Relaxed surfaces of PrHfSbO6 (P312)

Miller indices refer to the conventional cell with roughly a = 5.4 Å, c = 5.1 Å. A slab's termination, or an adsorbate's site, needn't be the most stable one. Unless it was free, the lattice is the bulk crystal's, which may come from another functional.

A (2-1-12) slab (4 Hf, 24 O, 4 Pr and 4 Sb atoms), relaxed in r2SCAN with the first 18 atoms held:
36
Lattice="7.4154 0 0 0 9.33 0 0 0 23.7065" pbc="T T F"
O 0.031 9.268 10.373
O 7.291 6.405 10.52
O 7.213 2.987 10.594
Sb 5.254 3.11 10.928
Pr 1.546 4.665 10.928
Hf 5.254 6.22 10.928
O 3.294 2.987 11.262
O 3.216 6.405 11.335
O 3.061 9.268 11.482
O 5.49 4.603 12.224
O 5.335 1.74 12.371
O 5.257 7.652 12.445
Pr 7.005 0 12.779
Hf 3.297 1.555 12.779
Sb 3.297 7.775 12.779
O 1.338 7.652 13.113
O 1.26 1.74 13.186
O 1.105 4.603 13.333
O 6.853 9.277 7.833
O 1.658 7.588 8.654
O 1.768 1.669 8.763
Hf 7.288 1.469 9.089
Sb 7.248 7.818 9.077
Pr 3.324 0.064 9.189
O 5.307 7.567 9.302
O 5.173 1.714 9.5
O 4.92 4.614 9.744
O 3.631 9.279 13.962
O 3.378 6.379 14.207
O 3.244 2.902 14.405
Pr 5.227 4.729 14.517
Sb 1.303 3.153 14.63
Hf 1.263 6.134 14.617
O 6.783 6.334 14.943
O 6.893 2.923 15.052
O 1.698 4.612 15.874

A (2-1-12) slab with H added as an adsorbate (1 H, 4 Hf, 24 O, 4 Pr and 4 Sb atoms, net moment 1 μB), relaxed in r2SCAN with the first 21 atoms held:
37
Lattice="7.4154 0 0 0 9.33 0 0 0 23.7065" pbc="T T F"
O 6.853 9.277 6.583
O 1.658 7.588 7.404
O 1.768 1.669 7.513
Hf 7.288 1.469 7.839
Sb 7.248 7.818 7.827
Pr 3.324 0.064 7.939
O 5.307 7.567 8.052
O 5.173 1.714 8.25
O 4.92 4.614 8.494
O 0.031 9.268 9.123
O 7.213 2.987 9.344
O 7.291 6.405 9.27
Sb 5.254 3.11 9.678
Pr 1.546 4.665 9.678
Hf 5.254 6.22 9.678
O 3.294 2.987 10.012
O 3.216 6.405 10.085
O 3.061 9.268 10.232
O 5.49 4.603 10.974
O 5.335 1.74 11.121
O 5.257 7.652 11.195
Pr 7.003 0.065 11.393
Hf 3.278 1.565 11.62
Sb 3.302 7.803 11.573
O 1.224 1.651 12.049
O 1.139 4.558 11.979
O 1.323 7.759 11.988
O 3.721 9.287 12.75
O 3.33 6.399 12.976
O 3.297 2.97 13.1
Pr 5.022 4.546 13.222
Hf 1.289 6.047 13.234
Sb 1.244 3.041 13.599
O 6.706 6.414 13.728
H 6.175 7.213 13.671
O 6.74 3.207 13.755
O 1.694 4.726 14.623

A (2-1-12) slab with H added as an adsorbate (1 H, 4 Hf, 24 O, 4 Pr and 4 Sb atoms, net moment 1 μB), relaxed in r2SCAN with the first 21 atoms held:
37
Lattice="7.4154 0 0 0 9.33 0 0 0 23.7065" pbc="T T F"
O 6.853 9.277 6.583
O 1.658 7.588 7.404
O 1.768 1.669 7.513
Hf 7.288 1.469 7.839
Sb 7.248 7.818 7.827
Pr 3.324 0.064 7.939
O 5.307 7.567 8.052
O 5.173 1.714 8.25
O 4.92 4.614 8.494
O 0.031 9.268 9.123
O 7.213 2.987 9.344
O 7.291 6.405 9.27
Sb 5.254 3.11 9.678
Pr 1.546 4.665 9.678
Hf 5.254 6.22 9.678
O 3.294 2.987 10.012
O 3.216 6.405 10.085
O 3.061 9.268 10.232
O 5.49 4.603 10.974
O 5.335 1.74 11.121
O 5.257 7.652 11.195
Pr 6.961 9.267 11.409
Sb 3.278 7.805 11.568
Hf 3.35 1.631 11.68
O 0.87 4.739 11.785
O 1.33 7.741 11.992
O 1.227 1.696 12.344
O 3.702 9.306 12.737
O 3.371 6.398 12.99
O 3.708 3.054 13.09
Pr 5.32 4.983 13.192
Hf 1.282 5.958 13.176
H 3.042 3.549 13.618
O 6.969 6.363 13.895
Sb 0.822 2.621 14.024
O 6.428 3.028 14.011
O 1.781 4.255 14.372

A (2-1-12) slab (4 Hf, 24 O, 4 Pr and 4 Sb atoms), relaxed in r2SCAN with the first 21 atoms held:
36
Lattice="7.4154 0 0 0 9.33 0 0 0 23.7065" pbc="T T F"
O 6.853 9.277 6.583
O 1.658 7.588 7.404
O 1.768 1.669 7.513
Hf 7.288 1.469 7.839
Sb 7.248 7.818 7.827
Pr 3.324 0.064 7.939
O 5.307 7.567 8.052
O 5.173 1.714 8.25
O 4.92 4.614 8.494
O 0.031 9.268 9.123
O 7.213 2.987 9.344
O 7.291 6.405 9.27
Sb 5.254 3.11 9.678
Pr 1.546 4.665 9.678
Hf 5.254 6.22 9.678
O 3.294 2.987 10.012
O 3.216 6.405 10.085
O 3.061 9.268 10.232
O 5.49 4.603 10.974
O 5.335 1.74 11.121
O 5.257 7.652 11.195
Pr 6.953 9.32 11.447
Hf 3.32 1.533 11.608
Sb 3.31 7.775 11.593
O 1.067 4.668 11.926
O 1.221 1.662 12.044
O 1.333 7.787 11.993
O 3.726 9.283 12.751
O 3.33 6.382 12.979
O 3.191 2.961 13.117
Sb 1.228 3.204 13.291
Pr 5.149 4.718 13.258
Hf 1.169 6.163 13.306
O 6.82 3.023 13.732
O 6.709 6.337 13.655
O 1.631 4.636 14.545

A (2-1-12) slab with H added as an adsorbate (1 H, 4 Hf, 24 O, 4 Pr and 4 Sb atoms, net moment 1 μB), relaxed in HSE06+D4 with the first 21 atoms held:
37
Lattice="7.4154 0 0 0 9.33 0 0 0 23.7065" pbc="T T F"
O 6.853 9.277 6.583
O 1.658 7.588 7.404
O 1.768 1.669 7.513
Hf 7.288 1.469 7.839
Sb 7.248 7.818 7.827
Pr 3.324 0.064 7.939
O 5.307 7.567 8.052
O 5.173 1.714 8.25
O 4.92 4.614 8.494
O 0.031 9.268 9.123
O 7.213 2.987 9.344
O 7.291 6.405 9.27
Sb 5.254 3.11 9.678
Pr 1.546 4.665 9.678
Hf 5.254 6.22 9.678
O 3.294 2.987 10.012
O 3.216 6.405 10.085
O 3.061 9.268 10.232
O 5.49 4.603 10.974
O 5.335 1.74 11.121
O 5.257 7.652 11.195
Pr 7.004 0.073 11.379
Hf 3.278 1.561 11.61
Sb 3.302 7.803 11.561
O 1.224 1.652 12.02
O 1.134 4.56 11.955
O 1.325 7.766 11.966
O 3.709 9.279 12.737
O 3.321 6.395 12.946
O 3.279 2.98 13.072
Pr 5.011 4.536 13.205
Hf 1.279 6.058 13.204
Sb 1.228 3.057 13.542
H 6.147 7.187 13.539
O 6.729 3.2 13.704
O 6.692 6.411 13.679
O 1.664 4.727 14.581

A (2-1-12) slab (4 Hf, 24 O, 4 Pr and 4 Sb atoms), relaxed in HSE06+D4 with the first 21 atoms held:
36
Lattice="7.4154 0 0 0 9.33 0 0 0 23.7065" pbc="T T F"
O 6.853 9.277 6.583
O 1.658 7.588 7.404
O 1.768 1.669 7.513
Hf 7.288 1.469 7.839
Sb 7.248 7.818 7.827
Pr 3.324 0.064 7.939
O 5.307 7.567 8.052
O 5.173 1.714 8.25
O 4.92 4.614 8.494
O 0.031 9.268 9.123
O 7.213 2.987 9.344
O 7.291 6.405 9.27
Sb 5.254 3.11 9.678
Pr 1.546 4.665 9.678
Hf 5.254 6.22 9.678
O 3.294 2.987 10.012
O 3.216 6.405 10.085
O 3.061 9.268 10.232
O 5.49 4.603 10.974
O 5.335 1.74 11.121
O 5.257 7.652 11.195
Pr 6.953 9.325 11.432
Hf 3.319 1.531 11.6
Sb 3.309 7.776 11.581
O 1.068 4.674 11.904
O 1.219 1.664 12.028
O 1.336 7.792 11.977
O 3.714 9.276 12.737
O 3.326 6.384 12.955
O 3.173 2.967 13.093
Sb 1.221 3.213 13.249
Pr 5.148 4.724 13.241
Hf 1.169 6.169 13.286
O 6.711 6.326 13.634
O 6.822 3.033 13.692
O 1.621 4.63 14.508
